Relaxed point defects in Ca2SeS (R3m)

Each is one defect in a periodic cell, named by the atoms that it adds and removes. Nearby atoms may have rearranged, and its site needn't be the most stable one. Unless it was free, the lattice is the bulk crystal's, which may come from another functional.

Ca in place of one Se atom (Ca43S21Se20, charge +3, atomic moments summing to 0.2 μB), loosely relaxed in r2SCAN+rVV10:
84
Lattice="-8.147 -7.0555 0 2.0368 -10.5833 0 -4.0735 -2.3518 20.3572" pbc="T T T"
Se -6.118 -15.141 1.719
Se -3.968 -11.832 1.687
Se -0.022 -11.767 1.774
Se -2.053 -8.264 1.793
Se -4.078 -4.734 1.774
Se -0.044 -4.705 1.78
Se -6.272 -8.318 2.203
Ca -5.96 -11.014 3.348
Ca -6.411 -17.283 3.372
Ca -4.016 -14.143 3.532
Ca -2.052 -10.626 3.539
Ca -3.968 -7.017 3.531
Ca -2.083 -3.528 3.518
Ca -0.077 -7.017 3.556
Ca -6.639 -8.545 5.176
Se -6.12 -12.996 5.387
Se -2.011 -12.958 5.376
Se -4.122 -9.503 5.386
Se -0.096 -9.403 5.394
Se -6.219 -5.879 5.385
Se -2.042 -5.819 5.383
Ca -8.208 -14.092 7.216
Ca -4.051 -14.125 7.233
Ca -2.056 -10.631 7.23
Ca -4.011 -7.029 7.239
Ca -2.088 -3.539 7.251
Ca -6.334 -17.401 7.386
Ca -6.019 -10.89 7.397
Se -6.22 -8.289 8.627
Se -8.194 -11.776 8.93
Se -0.044 -11.777 8.934
Se -2.061 -8.263 8.906
Se -4.089 -4.727 8.926
Se -6.142 -15.184 8.971
Se -4.012 -11.825 8.996
Ca -8.185 -16.458 10.725
Ca -8.169 -9.415 10.673
Ca -4.093 -9.415 10.681
Ca -6.14 -5.891 10.677
Ca -2.058 -5.908 10.709
Ca -2.033 -12.975 10.755
Ca -6.13 -12.927 10.765
S -6.13 -10.565 12.25
S -8.159 -7.069 12.24
S -4.115 -7.075 12.235
S -8.171 -14.117 12.285
S -4.092 -14.14 12.281
S -10.18 -10.604 12.27
S -2.061 -10.587 12.268
Ca -6.127 -15.303 13.908
Ca -8.164 -11.763 13.911
Ca -4.087 -11.763 13.9
Ca -10.196 -8.244 13.9
Ca -6.129 -8.239 13.896
Ca -2.063 -8.242 13.903
Ca -4.086 -4.719 13.901
S -8.164 -16.477 15.502
S -10.204 -12.947 15.502
S -6.121 -12.938 15.499
S -2.049 -12.944 15.5
S -8.159 -9.412 15.502
S -4.092 -9.416 15.505
S -6.12 -5.892 15.499
Ca -8.158 -14.114 17.086
Ca -4.082 -14.12 17.084
Ca -10.194 -10.593 17.086
Ca -6.127 -10.592 17.091
Ca -2.048 -10.592 17.092
Ca -8.159 -7.065 17.087
Ca -4.091 -7.063 17.093
S -10.198 -15.283 18.724
S -6.11 -15.291 18.71
S -4.07 -11.763 18.731
S -6.14 -8.243 18.736
S -8.177 -11.756 18.768
S -10.188 -8.277 18.762
S -4.07 -4.697 18.761
Ca -8.134 -16.481 20.238
Ca -10.204 -12.959 20.279
Ca -6.094 -12.932 20.263
Ca -2.055 -12.932 20.292
Ca -8.137 -9.417 20.312
Ca -4.106 -9.399 20.279
Ca -6.131 -5.883 20.276
